Relaxed structures: amorphous Al57Zn19Na14Si10 oxide

A learned potential made each cell by melting and quenching, and DFT then relaxed it at 0 K.

A cell of the glass, with its volume free (Al24Na6O55Si4Zn8), relaxed in r2SCAN+rVV10:
97
Lattice="10.4847 0 0 0 10.4847 0 0 0 10.4847" pbc="T T T"
O 0.899 4.917 0.152
O 6.961 7.086 0.405
Al 7.943 8.55 0.382
Al 2.508 5.849 0.627
Zn 8.553 5.989 0.596
O 9.538 7.816 0.566
O 7.512 1.901 0.718
Al 5.646 2.014 1.01
O 4.171 6.737 0.978
O 4.157 3.003 1.193
O 8.895 4.167 1.154
Zn 2.447 2.274 1.541
Al 0.139 4.146 1.58
O 1.649 7.062 1.633
O 7.584 9.674 1.599
O 1.058 9.815 1.647
O 0.568 2.505 1.702
Al 0.344 8.219 1.701
Si 7.884 3.049 1.775
O 6.335 3.513 2.052
O 5.468 0.723 2.22
O 2.81 4.902 2.259
Al 4.509 4.104 2.567
Al 4.526 7.161 2.646
Si 6.388 9.923 2.625
Zn 0.197 0.949 2.72
O 5.323 8.691 2.718
Na 3.3 10.019 2.679
O 8.177 6.115 2.917
O 0.161 5.317 2.962
O 8.571 2.524 3.124
O 5.29 5.645 3.098
Al 1.934 6.142 3.267
O 10.259 7.843 3.334
O 2.346 1.469 3.4
Si 9.586 6.416 3.616
O 3.238 7.324 3.83
Al 6.798 5.721 3.947
O 4.32 3.193 4.132
O 6.989 10.178 4.109
O 9.988 0.177 4.237
Na 6.132 1.818 4.155
Si 3.254 2.008 4.631
Al 8.503 3.178 4.74
O 7.02 4.156 4.694
O 1.558 5.86 4.996
O 6.68 7.077 5.005
Na 5.199 8.796 5.041
Al 8.463 10.457 5.028
O 4.141 0.679 5.104
Na 0.516 8.893 5.232
O 9.397 6.372 5.302
O 9.984 3.723 5.389
Na 0.454 1.687 5.526
O 8.097 1.688 5.648
O 2.407 2.603 5.852
Zn 5.409 3.999 5.945
Al 0.243 5.176 5.912
Zn 3.086 6.7 5.869
Al 8.025 7.476 5.992
O 8.726 9.054 6.095
Al 4.829 0.606 6.731
O 5.668 2.138 6.818
O 4.221 5.321 6.761
O 2.57 8.427 6.809
O 5.867 9.722 6.969
Al 7.382 2.349 7.166
O 7.338 4.083 7.272
O 0.612 0.328 7.353
Zn 1.926 3.316 7.515
O 0.803 5.202 7.557
O 7.395 7.113 7.635
Al 2.091 9.926 7.687
O 3.48 0.542 7.884
Al 6.416 8.611 8.166
O 8.381 1.506 8.285
Al 7.376 5.423 8.339
Na 9.738 8.919 8.45
Al 10.122 1.308 8.542
Al 4.169 4.866 8.472
O 0.331 2.911 8.633
O 3.51 3.262 8.683
Zn 3.103 7.76 8.684
Al 0.042 4.618 9.049
O 5.027 7.991 9.037
O 5.769 5.3 9.216
O 8.915 5.348 9.204
Al 3.774 1.62 9.301
O 1.818 9.124 9.278
O 7.571 9.301 9.319
O 3.08 5.93 9.385
Zn 7.349 0.709 9.707
O 10.181 0.292 9.933
O 5.41 1.356 9.852
Al 5.39 6.749 10.221
O 2.564 1.056 10.448
Al 1.281 10.35 10.466

A cell of the glass, with its volume free (Al24Na6O55Si4Zn8), relaxed in r2SCAN+rVV10:
97
Lattice="10.5341 0 0 0 10.5341 0 0 0 10.5341" pbc="T T T"
O 7.257 0.064 0.056
Al 3.245 0.957 0.068
Zn 5.73 4.452 0.081
Al 2.651 8.484 0.125
Al 5.583 9.861 0.098
O 9.377 2.267 0.406
O 4.846 0.851 0.832
O 2.214 6.023 0.848
O 6.876 5.989 0.756
O 1.093 9.038 0.759
O 1.772 1.052 0.94
Al 5.483 6.992 1.027
Al 10.037 8.314 0.978
Al 0.523 5.501 1.066
Al 6.05 2.022 1.255
Zn 8.484 0.436 1.462
O 5.75 8.681 1.513
O 5.3 3.469 1.786
O 10.08 6.767 1.778
Al 10.055 2.83 1.938
O 0.891 3.993 1.937
O 3.301 8.278 1.867
Al 0.908 10.478 2.012
O 9.662 9.617 2.091
O 4.599 6.005 2.238
Al 2.954 6.637 2.356
O 7.062 1.406 2.582
O 10.404 1.323 2.797
O 8.909 3.78 2.824
Na 7.999 5.955 2.935
Al 4.595 9.018 2.89
Al 4.884 4.454 3.106
O 1.963 9.967 3.38
Al 1.76 4.265 3.511
O 2.003 6.011 3.629
O 5.108 10.519 3.62
O 3.412 3.723 3.798
Na 0.141 7.61 3.941
Si 6.395 0.877 3.995
O 4.611 7.919 4.288
Zn 9.571 0.759 4.381
Al 9.524 4.064 4.416
O 5.97 4.766 4.399
O 0.652 3.495 4.613
O 7.688 0.119 4.704
O 9.654 5.74 4.699
O 5.85 2.087 4.991
Si 1.955 10.148 4.974
Zn 3.854 2.334 5.177
O 8.287 7.905 5.355
O 0.465 9.574 5.422
O 2.326 1.117 5.489
O 8.397 3.107 5.476
Al 6.693 3.706 5.544
Na 3.789 5.507 5.751
Si 4.513 8.502 5.803
O 3.062 9.274 5.832
Al 7.494 9.307 5.906
Al 8.986 6.505 6.086
O 10.119 1.246 6.21
O 5.775 9.439 6.202
Zn 1.34 2.718 6.253
O 7.71 5.363 6.476
O 3.171 3.399 6.712
Al 10.182 10.159 6.912
Al 9.169 2.498 6.959
O 4.406 7.4 7.016
O 6.086 3.734 7.261
O 8.517 9.704 7.288
O 10.471 3.522 7.531
O 10.117 6.49 7.516
Si 7.003 4.958 7.86
Na 2.809 10.26 7.924
Na 6.033 1.563 8.214
O 8.331 1.817 8.281
O 0.6 9.912 8.307
Al 0.199 5.038 8.39
Al 3.202 3.54 8.465
O 6.446 6.288 8.545
Al 5.252 7.535 8.568
Zn 0.325 8.011 8.641
O 1.931 4.831 8.679
O 8.089 4.44 8.978
O 3.141 1.913 9.128
O 6.005 9.008 9.099
Zn 7.971 9.467 9.14
O 2.091 7.493 9.262
O 4.194 4.618 9.479
Na 0.487 1.321 9.575
Al 8.235 2.787 9.71
Al 2.933 5.939 9.71
O 9.181 8.078 9.966
O 10.235 5.262 10.08
O 4.379 7.123 10.127
O 3.642 9.806 10.052
Zn 8.442 6.195 10.161
O 6.61 2.715 10.286

A cell of the glass, with its volume free (Al24Na6O57Si5Zn8), relaxed in r2SCAN+rVV10:
100
Lattice="10.7247 0 0 0 10.7247 0 0 0 10.7247" pbc="T T T"
O 6.829 3.364 0.304
Al 7.122 5.053 0.726
O 6.834 0.637 0.795
O 4.483 2.079 0.826
O 1.854 3.158 0.821
O 7.412 7.805 0.796
O 1.323 9.073 0.76
Al 3.513 3.606 0.92
Na 10.687 5.519 0.995
Al 5.707 7.551 0.995
Al 9.099 8.225 1.132
O 10.161 2.609 1.35
Al 6.22 2.245 1.534
O 9.531 10.023 1.534
O 8.588 4.914 1.601
O 5.709 5.808 1.567
Si 0.943 2.401 1.922
Na 2.754 7.819 1.871
Al 8.082 0.17 2.006
O 1.3 0.855 1.979
Al 0.565 10.034 2.012
O 4.859 8.622 2.07
Al 8.899 3.357 2.282
O 7.885 1.835 2.535
O 3.58 4.373 2.536
O 1.462 6.094 2.587
O 9.433 7.795 2.797
O 6.119 3.437 3.005
Al 5.196 4.927 3.039
O 7.277 9.74 3.09
Al 5.481 9.67 3.299
O 1.081 3.165 3.358
Al 1.995 4.677 3.396
O 5.028 0.664 3.519
O 1.205 9.23 3.463
Zn 0.447 7.4 3.573
O 7.017 6.902 3.835
Al 8.084 8.26 3.777
O 9.167 3.565 4.005
O 10.52 0.63 4.365
Zn 7.27 2.635 4.404
O 4.847 5.595 4.685
Al 1.303 10.461 4.737
Si 4.219 1.315 4.805
O 2.744 0.708 4.885
Al 10.091 2.306 4.855
O 5.267 8.778 4.888
Na 8.631 5.527 5.016
O 4.241 2.912 5.11
O 10.685 6.377 5.089
Al 5.85 7.019 5.093
O 2.224 4.919 5.2
O 8.438 8.798 5.414
O 8.416 1.686 5.591
Zn 9.323 10.487 5.675
Al 3.896 4.503 5.769
O 5.117 0.744 6.097
Si 1.14 5.934 6.059
O 0.314 2.625 6.23
O 1.122 9.808 6.346
Al 5.171 9.741 6.391
O 6.701 6.813 6.584
O 2.114 7.103 6.559
Al 7.669 8.224 6.911
O 7.011 3.22 7.19
Al 2.149 8.699 7.204
Na 1.895 1.138 7.318
O 0.43 5.242 7.343
O 3.796 9.263 7.317
Al 8.307 1.875 7.428
O 9.108 0.26 7.518
Zn 5.523 2.12 7.53
O 4.019 4.653 7.509
O 6.442 9.345 7.501
Al 0.161 3.549 7.662
O 8.96 8.139 8.104
O 9.362 3.022 8.425
O 1.54 3.126 8.633
O 4.03 2.086 8.711
Al 3.176 3.65 8.723
Al 9.307 9.792 8.749
Na 0.233 6.946 8.755
O 7.099 1.392 8.864
O 1.79 8.529 8.919
Zn 4.88 8.806 8.87
Zn 7.524 3.681 9.088
Zn 5.06 5.684 9.221
O 0.014 10.329 9.56
O 7.068 5.552 9.697
Zn 8.165 7.158 9.651
O 5.238 10.521 9.809
Si 6.824 0.204 9.923
O 7.97 9.825 9.877
O 2.497 0.189 9.959
Na 0.155 1.864 9.999
Si 1.438 9.685 9.993
Al 3.989 1.024 10.134
O 4.942 7.415 10.109
O 3.778 4.503 10.16
O 9.863 7.312 10.613

A cell of the glass, with its volume free (Al24Na6O55Si4Zn8), relaxed in r2SCAN+rVV10:
97
Lattice="10.5608 0 0 0 10.5608 0 0 0 10.5608" pbc="T T T"
Al 6.494 4.513 0.067
Na 2.136 1.093 0.208
O 8.351 1.513 0.295
Al 10.24 9.582 0.281
Al 2.685 8.417 0.355
O 8.789 8.631 0.527
Zn 5.261 0.039 0.641
O 4.372 1.827 0.65
O 4.631 4.472 0.817
O 3.515 9.832 0.942
Al 1.115 3.754 1.199
O 10.494 0.445 1.329
Al 7.215 8.554 1.443
Si 9.349 1.623 1.533
O 1.056 5.464 1.482
O 5.749 7.416 1.537
O 10.083 3.107 1.611
O 7.115 4.595 1.723
Al 4.039 3.12 1.8
O 2.844 7.476 1.829
O 6.696 10.193 1.866
O 2.286 2.775 2.088
Zn 8.924 4.691 2.085
Zn 5.493 5.595 2.197
Si 1.85 6.404 2.549
Zn 3.599 9.148 2.778
O 8.512 1.565 2.931
O 7.635 8.069 3.171
Al 7.212 0.408 3.348
Zn 1.984 1.468 3.416
O 4.624 3.459 3.383
O 0.855 7.305 3.439
O 2.731 5.468 3.485
O 9.374 5.219 3.814
Na 6.763 3.222 3.877
Al 6.046 7.629 4.015
O 5.837 1.028 4.141
O 5.392 6.01 4.112
O 2.919 10.537 4.054
O 4.889 8.933 4.175
Al 4.085 4.824 4.297
O 0.474 1.895 4.583
Al 10.378 6.461 4.564
O 8.42 10.31 4.613
Al 8.425 8.546 4.734
Al 4.569 0.118 4.932
Zn 10.181 3.791 4.909
Al 9.472 1.115 5.131
Na 1.424 8.931 5.322
O 9.824 7.864 5.416
O 8.657 2.638 5.492
O 7.005 7.866 5.526
O 0.675 5.325 5.575
O 3.481 4.364 5.875
O 3.559 1.389 6.196
O 5.914 3.316 6.181
Zn 1.588 1.67 6.306
O 5.457 10.201 6.484
O 10.251 0.499 6.643
Al 1.969 4.929 6.64
Al 4.282 2.976 6.667
Al 7.523 3.107 6.727
Al 6.154 8.585 6.823
O 1.39 3.356 7.208
O 2.591 8.95 7.349
O 8.027 4.632 7.441
Na 5.846 5.412 7.411
O 5.066 7.452 7.441
Zn 3.303 0.062 7.844
Al 6.399 0.349 7.834
O 2.445 6.148 7.767
O 7.486 1.729 7.889
Al 3.429 7.566 7.947
O 7.344 9.4 7.894
Si 10.437 0.649 8.261
O 4.062 3.214 8.374
Na 0.48 7.401 8.394
O 1.479 0.789 8.5
O 10.413 5.082 8.561
Al 0.566 3.482 8.738
Si 8.822 5.367 8.677
O 9.865 2.175 8.751
O 8.641 6.986 8.783
O 5.023 0.601 8.947
O 9.688 10.022 9.131
Al 8.118 8.613 9.323
Al 8.122 2.531 9.478
Al 4.847 2.282 9.58
Na 3.229 5.003 9.652
O 6.065 5.886 9.656
O 6.408 2.966 9.814
O 3.737 7.594 9.76
O 8.382 4.37 9.942
O 1.549 3.4 10.139
O 6.514 8.731 10.186
Al 5.434 7.343 10.301
O 1.072 8.669 10.445

A cell of the glass, with its volume free (Al24Na6O55Si4Zn8), relaxed in r2SCAN+rVV10:
97
Lattice="10.3711 0 0 0 10.3711 0 0 0 10.3711" pbc="T T T"
O 10.057 4.528 0.041
Si 10.24 6.126 0.144
O 4.531 9.534 0.056
O 1.425 0.946 0.162
Zn 4.229 7.577 0.18
O 5.243 3.786 0.342
Na 2.99 4.517 0.438
O 8.77 6.78 0.511
O 10.315 9.077 0.459
Al 8.649 8.561 0.568
O 5.836 1.467 1.129
O 9.503 2.025 1.334
Al 9.172 3.694 1.308
O 7.462 4.207 1.266
Al 4.728 0.096 1.544
Al 0.846 1.8 1.539
O 0.813 6.431 1.469
O 3.515 6.483 1.649
O 2.545 9.086 1.948
O 1.892 3.146 1.973
Al 6.011 3.25 1.954
Na 7.856 0.81 2.125
O 7.99 8.921 2.102
Al 2.127 7.454 2.165
Zn 8.005 5.866 2.3
O 6.177 6.533 2.537
O 3.645 1.161 2.551
O 5.278 9.339 2.749
O 9.614 4.494 2.785
O 4.535 4.097 2.873
Al 6.61 8.242 2.876
O 0.855 0.708 2.992
Al 4.577 5.93 2.987
Al 3.215 2.861 3.054
Al 2.434 10.342 3.085
Na 9.961 8.921 3.332
O 6.79 2.575 3.374
Al 0.246 5.84 3.353
O 9.06 6.736 3.707
O 1.331 7.347 3.732
Zn 10.224 1.597 4.354
O 3.933 6.87 4.37
O 8.405 0.618 4.453
O 1.441 5.072 4.49
O 6.725 8.165 4.631
Al 6.891 1.557 4.746
Na 8.425 3.955 4.719
Zn 4.823 8.811 4.674
O 2.888 2.528 4.798
O 2.943 10.022 4.758
Al 2.313 6.591 5.144
Al 8.131 7.238 5.13
O 5.496 0.491 5.303
O 0.022 3.035 5.53
Al 3.772 1.118 5.675
Al 1.696 3.696 5.657
O 9.24 8.346 5.831
O 0.286 0.174 5.872
O 7.682 5.702 5.882
Al 8.887 10.02 5.874
Al 1.795 9.644 6.146
O 7.123 2.514 6.198
O 1.9 7.915 6.354
O 2.655 5.335 6.542
O 4.599 2.051 6.934
O 5.205 5.707 6.987
O 7.712 0.073 7.081
O 2.878 0.241 7.164
Al 6.053 0.847 7.17
Si 6.791 5.91 7.218
Zn 0.243 1.684 7.281
O 1.784 2.888 7.332
Si 3.788 5.472 7.742
O 7.125 7.421 7.664
Al 7.586 3.039 7.79
Al 3.336 2.543 8.037
Na 9.272 8.089 8.032
O 5.302 9.719 8.018
Na 0.124 4.331 8.247
O 9.145 2.47 8.299
O 7.256 4.729 8.296
Zn 1.833 7.524 8.261
O 10.351 10.304 8.514
O 3.755 4.128 8.618
O 6.551 1.889 8.716
O 3.472 6.683 8.788
Zn 8.5 0.631 8.856
Al 6.382 8.503 8.863
Al 3.726 10.135 8.873
O 0.353 6.617 9.057
O 2.2 9.179 9.272
O 3.841 1.514 9.389
O 7.762 9.328 9.644
Si 0.872 9.986 9.848
Al 5.359 2.209 9.965
O 6.007 7.149 9.991
Zn 6.44 5.285 10.171

A cell of the glass, with its volume free (Al24Na6O55Si4Zn8), relaxed in r2SCAN+rVV10:
97
Lattice="10.3962 0 0 0 10.3962 0 0 0 10.3962" pbc="T T T"
O 6.598 1.203 0.141
O 8.618 7.129 0.088
O 1.845 2.082 0.255
Al 8.396 5.248 0.294
Na 4.656 5.332 0.328
Al 2.544 0.463 0.407
O 10.151 4.78 0.391
O 6.131 8.704 0.435
Al 1.079 5.88 0.838
Al 9.785 10.265 0.939
O 9.622 1.66 1.166
O 4.68 3.22 1.174
Al 6.67 10.139 1.229
Zn 2.726 3.216 1.451
O 0.972 9.859 1.519
O 3.647 0.148 1.736
O 7.636 4.834 1.835
O 8.326 9.845 1.81
O 2.202 4.978 1.96
O 2.845 7.625 1.955
Al 1.254 8.297 2.319
O 0.238 6.775 2.356
Al 10.093 2.08 2.825
Al 3.156 6.166 2.815
O 6.236 0.222 2.877
O 1.42 2.455 2.964
Zn 5.169 3.59 3.022
Al 4.47 0.379 3.21
O 4.75 5.526 3.181
O 9.394 3.58 3.331
Si 7.968 4.314 3.321
O 3.969 2.083 3.742
Al 7.885 10.121 3.651
Na 6.264 7.23 3.752
Zn 9.389 7.215 3.821
O 9.438 0.796 3.862
Na 0.79 4.755 3.888
O 6.819 3.347 4.022
O 0.864 8.527 4.082
Si 2.394 2.151 4.244
O 8.054 8.473 4.211
O 7.852 5.475 4.494
O 2.542 6.217 4.468
O 4.565 9.908 4.742
O 2.004 0.707 4.752
Zn 4.193 5.587 5.193
O 2.114 3.344 5.295
Al 1.099 9.793 5.299
O 7.511 0.477 5.433
Al 1.512 7.236 5.383
Al 9.197 0.989 5.63
O 10.322 6.483 5.581
Al 6.887 4.418 5.702
Zn 5.711 0.777 5.834
O 5.106 4.125 5.934
O 4.9 7.358 5.857
Al 3.976 8.873 6.017
O 2.232 8.678 6.089
O 9.987 2.405 6.25
O 10.136 10.072 6.391
Na 8.4 8.354 6.539
Al 1.338 3.009 6.853
O 4.482 1.567 6.995
O 7.566 3.386 7.004
O 6.77 5.67 7.091
Al 4.455 3.248 7.31
Al 0.126 6.004 7.261
O 1.87 6.344 7.26
Al 5.632 6.979 7.419
O 1.867 1.488 7.531
O 4.241 9.496 7.591
Al 9.158 3.127 7.699
O 2.896 4 7.706
O 0.153 4.29 7.666
Al 3.277 0.527 8.121
O 9.729 7.242 8.174
O 6.711 8.08 8.232
Zn 0.442 0.279 8.314
Si 2.827 5.538 8.326
O 4.29 6.265 8.356
Al 6.825 4.526 8.477
O 9.634 1.839 8.849
O 5.432 3.44 8.834
Na 5.925 10.078 8.826
O 2.075 10.012 9.285
O 8.238 3.91 9.381
O 4.059 1.068 9.639
Si 9.872 7.855 9.667
O 9.582 9.479 9.718
O 2.336 5.478 9.847
O 6.689 5.765 9.852
Al 6.957 7.525 9.871
Na 3.065 8.071 9.899
Zn 8.234 2.093 10.22
Al 5.158 2.257 10.205
Zn 0.335 3.044 10.179
O 0.844 7.47 10.384
